Relaxed structures: amorphous Zn48Sn33W19 oxide

A learned potential made each cell by melting and quenching, and DFT then relaxed it at 0 K.

A cell of the glass, with its volume free (O63Sn12W7Zn18), relaxed in r2SCAN+rVV10:
100
Lattice="10.7656 0 0 0 10.7656 0 0 0 10.7656" pbc="T T T"
O 10.151 6.736 0.221
O 1.938 7.646 0.337
O 4.975 7.568 0.461
Zn 8.883 2.935 0.842
Zn 6.54 0.853 0.898
Sn 3.094 1.485 0.913
O 0.3 9.343 1.041
O 7.42 7.459 1.125
O 8.038 4.564 1.535
Sn 2.382 9.268 1.491
O 0.328 4.801 1.581
Sn 8.904 6.301 1.744
Zn 10.671 0.327 1.769
O 4.844 1.303 1.842
O 2.35 3.169 1.799
W 5.807 8.532 1.835
O 10.25 2.162 1.906
O 3.123 5.853 1.876
Zn 1.167 6.561 2.034
O 1.913 0.342 2.183
O 4.265 9.379 2.206
O 6.967 9.932 2.232
O 5.175 3.957 2.449
O 7.324 1.613 2.742
Sn 0.54 3.314 3.082
Zn 6.94 4.597 3.139
O 10.207 6.889 3.075
W 3.595 4.695 3.163
O 1.967 8.029 3.204
O 5.775 7.588 3.33
O 9.527 10.632 3.275
Sn 5.441 2.117 3.57
W 7.914 0.158 3.881
O 7.811 6.181 3.927
O 9.703 4.115 4.049
O 1.891 4.542 4.061
O 3.748 2.922 4.281
O 4.322 5.643 4.437
O 5.724 0.463 4.65
O 0.957 2.052 4.623
O 7.72 9.326 4.712
O 6.526 3.484 4.761
Sn 9.666 5.981 4.889
O 2.953 9.773 4.92
Sn 6.781 7.553 5.131
W 1.792 8.219 5.061
Zn 1.495 0.359 5.251
O 8.302 1.26 5.308
Zn 8.426 3.24 5.348
O 0.623 6.837 5.379
O 0.508 9.462 5.724
Sn 2.331 3.045 5.796
Zn 5.325 4.44 6.075
O 8.707 7.429 6.131
O 5.457 8.666 6.139
Sn 4.495 10.478 6.126
O 2.899 7.518 6.237
O 2.964 1.202 6.404
O 9.041 4.819 6.478
O 6.233 6.103 6.462
Zn 9.515 9.165 6.536
O 0.943 4.121 6.738
O 3.576 4.154 6.971
Zn 7.603 1.028 7.244
O 5.723 0.498 7.603
Zn 7.904 6.304 7.613
Zn 5.04 7.369 7.6
O 8.622 10.273 7.726
O 10.702 1.763 7.813
O 8.257 2.762 7.909
O 5.816 3.356 7.934
Zn 2.195 5.42 7.871
O 3.653 9.694 7.924
Sn 10.093 3.89 8.009
Zn 2.391 8.321 8.226
O 3.517 6.753 8.625
O 6.791 7.637 8.627
O 0.588 7.823 8.58
Zn 4 3.445 8.813
O 8.374 4.992 9.034
O 0.626 5.11 9.045
Zn 7.492 9.427 9.032
W 7.038 3.671 9.221
Sn 4.61 0.022 9.281
O 0.75 10.188 9.346
W 0.031 1.056 9.473
O 4.222 1.878 9.928
O 10.145 3.108 10.002
O 5.996 4.923 10.028
O 9.114 8.868 9.967
O 2.999 4.485 10.112
W 10.731 8.301 10.228
O 1.497 1.891 10.341
Zn 6.53 6.747 10.276
O 6.184 10.158 10.361
O 9.408 0.702 10.513
O 7.214 2.417 10.547
Zn 3.474 6.376 10.582
Sn 1.145 4.014 10.686
O 3.213 10.372 10.729

A cell of the glass, with its volume free (O62Sn12W7Zn17), relaxed in r2SCAN+rVV10:
98
Lattice="10.717 0 0 0 10.717 0 0 0 10.717" pbc="T T T"
Sn 6.215 0.203 0.085
O 9.767 0.702 0.059
Zn 2.462 3.612 0.225
O 8.559 3.853 0.573
O 0.412 3.198 0.673
Sn 9.346 7.541 0.742
O 2.323 5.495 0.809
O 1.727 10.699 0.858
O 4.357 10.682 0.939
O 2.728 8.157 1.034
Zn 4.58 8.755 1.527
O 10.217 5.802 1.575
Zn 6.156 5.871 1.621
O 7.44 10.558 1.644
O 3.113 2.479 1.702
Zn 7.12 2.785 1.747
Zn 1.278 1.84 1.92
O 10.13 8.937 1.929
Zn 9.379 0.243 1.953
W 9.849 4.094 2.031
O 7.726 7.076 2.058
O 4.537 6.811 2.231
Sn 1.378 9.194 2.191
O 5.857 4.173 2.348
W 2.82 6.202 2.332
O 8.939 2.274 2.532
O 0.434 0.413 2.983
O 5.844 1.617 2.987
O 1.512 7.239 3.007
Sn 4.385 3.06 3.134
O 0.527 3.603 3.128
O 5.373 9.146 3.221
O 8.728 4.713 3.42
O 3.112 4.766 3.427
Sn 6.625 10.593 3.522
O 2.568 9.801 3.679
Sn 8.049 6.523 3.966
O 8.51 10.696 4.275
Zn 9.228 1.942 4.419
O 2.909 2.053 4.5
O 9.776 7.263 4.664
Zn 4.133 9.363 4.701
Sn 1.436 0.383 4.775
Zn 1.419 3.439 4.854
O 7.422 8.295 4.956
O 5.173 3.191 5.137
O 1.984 6.458 5.298
O 0.212 1.798 5.437
O 6.862 5.672 5.382
Sn 9.243 9.132 5.439
O 5.586 10.707 5.452
Zn 0.085 6 5.665
O 4.435 7.762 5.743
O 0.432 9.575 5.683
O 8.428 2.943 5.873
Sn 4.237 1.577 6.043
Sn 6.744 3.83 6.225
O 2.892 10.688 6.225
O 0.61 4.308 6.315
Zn 6.329 7.42 6.314
W 3.123 6.808 6.569
Zn 10.072 2.938 7.026
O 3.832 5.254 6.996
O 8.526 9.945 7.146
O 6.033 1.751 7.237
Sn 6.619 10.561 7.335
O 10.137 6.859 7.373
Zn 1.653 9.643 7.405
O 3.607 2.574 7.587
O 2.045 7.716 7.7
O 5.692 8.94 7.877
O 6.856 6.75 8.033
Zn 2.724 4.125 8.196
O 6.532 4.057 8.221
O 9.659 1.592 8.408
O 0.156 9.866 8.561
O 9.556 4.335 8.665
O 1.353 5.202 8.894
W 10.446 5.987 8.88
Sn 5.199 2.714 9.034
O 4.062 7.061 9.057
O 7.405 0.231 9.165
O 2.701 9.673 9.215
W 9.384 10.553 9.208
O 4.717 0.714 9.328
W 5.775 7.463 9.295
O 2.229 1.806 9.724
Zn 7.666 4.778 9.658
O 3.957 4.032 9.79
Zn 2.283 7.697 9.865
Zn 9.841 2.719 10.013
O 8.855 6.312 9.96
O 0.353 7.303 10.135
O 8.83 9.044 10.145
W 3.012 0.334 10.291
O 6.237 6.104 10.444
O 5.893 8.81 10.596
O 6.337 2.231 10.703

A cell of the glass, with its volume free (O63Sn12W7Zn18), relaxed in r2SCAN+rVV10:
100
Lattice="10.7226 0 0 0 10.7226 0 0 0 10.7226" pbc="T T T"
O 0.298 2.839 0.163
Sn 2.193 3.638 0.331
O 9.562 5.406 0.307
Zn 8.162 6.865 0.275
Sn 3.1 0.661 0.373
Zn 5.23 9.142 0.477
O 5.834 2.828 0.575
O 0.594 8.467 0.723
O 7.232 8.517 0.72
O 8.475 2.912 0.935
O 4.726 7.29 0.987
O 3.758 4.791 1.062
O 3.333 9.506 1.185
Sn 7.073 1.372 1.339
O 1.395 0.109 1.625
O 3.286 2.267 1.619
W 9.953 3.805 1.56
O 1.056 4.529 1.776
O 5.842 10.55 1.852
O 5.909 5.288 2.004
O 2.11 7.207 2.196
O 8.479 0.14 2.277
Sn 4.948 3.407 2.33
W 1.899 8.974 2.304
Zn 10.408 0.365 2.634
Sn 7.193 9.293 2.723
O 10.274 2.412 2.76
O 9.269 4.899 2.819
Zn 7.582 5.771 2.862
Zn 4.754 6.759 2.914
O 8.407 7.642 3.024
O 6.528 2.333 3.056
Zn 1.866 5.549 3.235
O 0.191 9.139 3.212
O 5.715 8.237 3.579
O 2.834 9.107 3.905
O 1.923 2.109 4.128
O 4.161 3.507 4.191
O 3.485 6.263 4.289
Sn 9.819 7.864 4.383
Zn 7.363 1.399 4.489
O 0.887 4.506 4.531
O 6.788 5.255 4.519
O 4.415 0.756 4.742
Sn 10.699 2.699 4.715
Zn 5.013 9.631 4.73
O 7.025 10.234 4.664
O 10.555 0.683 4.764
O 0.831 7.066 4.917
O 8.663 2.611 5.167
W 3.251 1.971 5.29
O 9.126 6.225 5.478
Sn 2.708 7.739 5.509
Zn 4.054 4.937 5.665
O 9.456 9.126 5.898
Sn 0.386 5.458 6.223
W 7.214 5.777 6.155
O 4.334 8.642 6.384
O 2.179 1.002 6.476
Zn 7.66 9.861 6.468
Sn 0.268 10.516 6.476
O 3.66 3.244 6.638
O 10.618 3.53 6.642
O 1.733 9.148 6.564
O 5.453 5.931 6.657
O 2.385 6.066 6.769
O 7.429 7.51 6.949
O 7.677 4.387 7.14
O 7.375 1.041 7.169
Sn 8.789 2.597 7.179
O 4.674 0.457 7.531
Zn 3.12 10.133 7.479
O 10.142 1.132 7.675
Zn 9.245 7.837 7.677
Zn 5.607 7.934 7.759
O 10.222 6.128 7.865
O 10.479 9.332 8.162
O 6.84 9.579 8.351
Zn 4.042 3.034 8.504
W 6.075 0.672 8.645
Zn 2.938 6.339 8.64
O 5.94 2.49 8.741
O 8.806 3.032 9.08
O 1.469 7.65 9.236
O 4.305 4.811 9.291
O 4.654 7.235 9.31
O 2.063 10.323 9.478
Zn 10.077 1.677 9.648
O 1.696 5.037 9.667
O 2.815 2.208 9.751
Sn 0.117 6.228 9.758
O 9.391 7.822 9.762
W 0.583 9.321 9.833
Zn 7.222 3.583 9.988
O 4.818 0.046 10.054
Zn 8.249 9.615 10.138
O 7.376 0.672 10.151
O 6.804 5.572 10.252
O 10.041 10.578 10.394
W 5.03 5.815 10.669

A cell of the glass, with its volume free (O62Sn12W7Zn17), relaxed in r2SCAN+rVV10:
98
Lattice="10.8723 0 0 0 10.8723 0 0 0 10.8723" pbc="T T T"
O 3.718 4.882 0.029
O 3.448 1.884 0.325
O 9.053 4.722 0.345
Zn 4.637 6.848 0.559
O 5.967 0.48 0.729
Sn 3.971 0.087 0.926
O 8.75 2.144 0.944
Sn 1.234 6.943 0.913
Sn 2.462 3.498 0.973
W 7.501 4.023 1.037
O 0.995 4.944 0.99
O 0.085 8.622 1.036
O 8.189 10.048 1.128
O 5.846 8.23 1.18
O 2.066 10.392 1.259
O 6.495 5.484 1.351
Zn 10.592 1.553 1.519
O 3.067 7.071 1.664
Sn 7.435 1.007 1.922
O 8.739 7.294 2.135
Sn 9.51 9.156 2.304
O 1.071 2.66 2.408
O 6.692 2.865 2.374
Zn 6.826 7.166 2.413
O 4.298 10.169 2.707
O 10.292 0.096 2.786
O 3.348 3.563 2.845
Zn 3.232 8.532 2.849
O 8.617 4.263 2.882
O 0.544 6.706 2.949
Zn 1.33 10.609 3.142
Sn 9.682 5.841 3.156
O 7.361 0.094 3.63
Zn 5.796 9.774 3.853
W 2.103 2.888 4.026
O 1.781 8.991 4.087
O 6.054 5.422 4.225
O 6.729 8.062 4.194
Zn 7.272 3.81 4.267
O 1.761 1.172 4.435
O 4.23 7.797 4.394
O 9.555 9.071 4.361
Zn 0.306 7.826 4.722
Zn 8.913 0.101 4.779
O 1.289 4.147 4.996
O 9.424 6.556 4.97
O 6.409 2.272 5.149
O 4.721 10.841 5.23
W 5.204 6.597 5.276
O 10.066 1.489 5.432
O 3.6 2.718 5.355
Sn 8.176 8.097 5.616
W 4.947 1.593 5.841
O 8.496 4.145 5.837
Zn 2.513 9.034 5.866
O 3.907 5.628 6.007
Zn 1.941 5.474 6.287
O 7.864 10.052 6.297
O 0.921 10.104 6.396
O 1.11 7.231 6.468
O 6.418 7.146 6.567
W 0.237 0.826 6.759
O 3.834 8.632 7.096
O 9.064 7.751 7.348
O 1.447 1.972 7.394
Zn 7.43 0.593 7.528
O 5.299 1.351 7.598
W 8.753 4.066 7.593
O 7.608 2.557 7.775
O 10.458 5.034 7.823
O 9.872 0.515 7.994
Sn 10.794 7.132 8.104
O 5.447 4.896 8.226
O 2.307 5.455 8.26
O 7.856 5.322 8.386
Zn 6.442 6.757 8.543
Zn 8.754 9.31 8.57
Zn 5.915 2.902 8.777
O 3.752 3.141 8.823
W 3.824 4.934 9.04
Sn 3.479 8.785 8.975
O 10.633 8.952 9.005
O 9.635 3.058 9.072
Zn 2.358 1.696 9.198
O 2.322 10.593 9.165
O 4.488 6.934 9.418
O 7.302 8.195 9.433
O 7.681 10.854 9.385
Zn 9.129 1.294 9.833
O 0.093 6.4 9.995
Sn 10.738 4.418 10.061
O 1.341 3.085 10.19
O 2.054 8.132 10.206
O 4.653 9.813 10.199
Sn 0.885 9.874 10.433
O 6.65 3.352 10.5
O 10.726 0.639 10.708
Sn 6.65 9.541 10.704

A cell of the glass, with its volume free (O63Sn12W7Zn18), relaxed in r2SCAN+rVV10:
100
Lattice="10.7611 0 0 0 10.7611 0 0 0 10.7611" pbc="T T T"
Zn 6.932 8.625 0.096
O 5.319 9.822 0.075
Sn 9.652 0.475 0.359
W 2.629 0.411 0.54
O 5.419 6.918 0.634
O 9.99 4.333 0.736
O 0.996 1.042 0.784
O 2.427 9.436 1.033
Zn 4.208 8.364 1.061
Sn 5.035 2.53 1.263
O 4.577 4.438 1.447
O 10.117 9.631 1.429
O 7.776 7.565 1.479
O 1.875 4.758 1.634
O 3.94 0.786 1.91
O 9.138 1.747 1.927
O 2.919 7.041 2.017
W 9.115 3.559 2.077
Zn 6.56 6.111 2.131
O 7.462 4.226 2.178
Zn 1.451 8.377 2.361
Sn 9.225 8.247 2.541
W 3.351 5.367 2.61
O 0.026 7.077 2.731
O 4.521 9.207 2.839
O 5.937 1.901 2.915
O 7.024 10.274 2.894
W 5.339 10.693 3.325
O 4.94 6.155 3.366
O 10.064 4.075 3.464
O 3.555 3.613 3.72
O 7.869 6.256 3.863
O 1.672 9.275 4.038
Zn 0.238 5.706 4.074
O 2.328 5.662 4.256
Zn 5.31 2.989 4.428
O 9.128 8.945 4.392
O 4.141 0.896 4.566
Zn 2.295 0.167 4.662
O 1.342 1.861 4.773
Zn 7.765 10.2 4.957
Zn 2.168 7.812 5.07
O 5.85 10.05 5.12
Sn 2.204 3.607 5.236
Zn 4.769 6.615 5.24
O 8.57 1.144 5.324
O 7.953 3.74 5.258
W 7.456 5.557 5.425
O 5.657 4.732 5.488
Zn 10.492 1.412 5.598
O 0.388 7.107 5.603
O 0.46 4.396 5.78
O 6.059 2.02 6.013
O 6.485 6.984 6.182
Sn 9.958 8.599 6.206
O 8.878 5.933 6.445
O 3.498 7.474 6.361
Sn 4.831 0.422 6.543
O 0.112 10.375 6.541
O 2.94 10.533 6.576
W 7.959 2.377 6.658
O 3.432 3.35 6.772
O 8.248 9.357 6.898
O 9.708 2.543 7.158
Zn 5.356 3.789 7.212
Sn 0.01 5.746 7.198
O 2.03 5.719 7.572
Zn 6.688 8.291 7.617
O 7.297 3.767 7.77
O 5.655 9.915 7.915
O 7.516 1.155 8.039
O 10.184 7.593 7.974
Sn 1.529 10.654 7.978
O 1.511 1.865 8.108
W 2.937 7.137 8.24
O 4.697 1.567 8.318
O 1.879 8.618 8.319
Zn 8.848 10.468 8.369
O 4.722 7.181 8.584
Sn 3.168 2.913 8.811
Zn 10.759 2.92 8.894
O 10.204 4.939 8.921
O 4.661 4.404 8.979
O 7.269 7.347 9.253
O 10.623 10.307 9.335
Sn 6.029 0.379 9.495
Zn 0.093 8.411 9.647
O 2.813 10.748 9.571
Zn 7.779 3.146 9.705
O 1.632 3.821 9.706
Sn 5.804 5.896 9.761
Zn 8.838 6.214 9.792
O 9.38 2.05 9.931
O 2.466 6.602 9.952
O 7.952 10.313 10.189
O 7.419 4.913 10.328
O 6.386 2.03 10.645
O 3.519 2.143 10.719
Sn 0.927 5.358 10.708
O 10.468 6.949 10.744

A cell of the glass, with its volume free (O65Sn13W7Zn18), relaxed in r2SCAN+rVV10:
103
Lattice="11.0417 0 0 0 11.0417 0 0 0 11.0417" pbc="T T T"
O 5.598 8.119 0.03
O 5.524 0.14 0.119
Zn 6.04 6.239 0.089
O 10.45 1.911 0.325
O 1.539 6.894 0.348
O 2.917 1.264 0.415
Zn 6.484 1.901 0.615
O 7.713 5.401 0.598
W 2.842 5.649 0.555
O 2.126 4.096 1.014
O 3.225 9.797 1.114
Sn 5.255 9.593 1.334
O 5.337 3.205 1.363
O 7.999 1.142 1.491
O 7.152 9.695 1.942
O 0.839 0.136 1.971
W 2.579 0.271 1.951
O 3.659 6.191 2.041
Zn 10.65 1.633 2.209
O 8.99 3.865 2.285
W 8.269 5.571 2.367
O 9.534 6.859 2.584
O 4.839 0.407 2.685
O 6.643 6.262 2.75
O 9.594 9.85 2.716
W 8.166 10.948 2.765
O 2.74 1.941 2.978
Sn 4.766 2.524 3.078
O 4.943 8.709 3.137
Zn 4.816 6.792 3.396
O 0.201 3.007 3.473
O 9.364 1.246 3.707
O 2.795 10.459 3.711
Sn 9.878 8.298 4.047
O 0.758 8.598 4.04
O 6.496 2.624 4.057
Sn 9.351 3.32 4.266
O 8.23 5.021 4.257
O 7.125 10.913 4.347
O 3.787 3.697 4.419
Sn 4.75 10.241 4.405
Sn 1.846 3.014 4.601
O 1.389 5.107 4.72
O 7.992 8.062 4.697
Zn 7.121 6.361 5.092
O 5.17 6.339 5.248
Sn 1.537 9.952 5.206
O 1.03 0.882 5.406
O 4.762 0.843 5.625
O 9.646 9.88 5.607
Zn 10.014 0.772 5.764
Sn 6.631 1.784 5.834
O 10.405 7.077 5.777
O 8.609 2.364 5.904
O 10.412 4.122 5.867
Zn 4.59 4.533 5.924
O 5.755 9.24 5.921
O 3.352 9.359 5.949
Sn 7.677 9.606 6.026
W 0.522 5.725 6.182
Zn 4.587 7.759 6.424
O 1.976 3.122 6.604
O 5.902 3.293 6.928
O 7.919 5.788 6.858
O 1.918 6.629 6.873
O 7.386 0.315 7.021
O 0.825 9.656 7.07
Zn 4.155 10.776 7.135
Zn 10.263 8.568 7.316
Zn 1.38 1.428 7.423
Zn 9.631 3.371 7.452
O 8.319 8.455 7.619
O 10.436 1.176 7.693
O 4.189 5.16 7.707
O 10.95 5.264 7.94
O 5.905 7.55 8.152
W 7.593 6.749 8.278
Zn 2.115 3.781 8.441
O 2.703 0.241 8.473
Zn 3.137 6.55 8.473
O 5.26 10.717 8.699
Sn 5.336 3.907 8.797
Zn 7.061 0.593 8.93
Sn 1.606 9.559 8.904
O 0.209 8.088 9.029
O 3.231 8.414 8.964
O 3.694 2.794 9.087
O 9.063 2.895 9.178
O 0.801 2.523 9.279
O 6.806 5.238 9.263
O 8.973 6.673 9.433
Zn 5.106 8.888 9.379
W 10.277 1.221 9.616
O 2.007 5.351 9.573
O 6.137 2.22 9.703
O 8.735 0.308 9.765
Sn 0.156 6.27 9.773
Sn 4.179 1.044 9.896
O 0.368 10.809 9.868
Zn 8.68 4.356 10.31
O 4.383 5.436 10.524
O 10.444 4.919 10.95
Zn 0.648 3.417 11.03
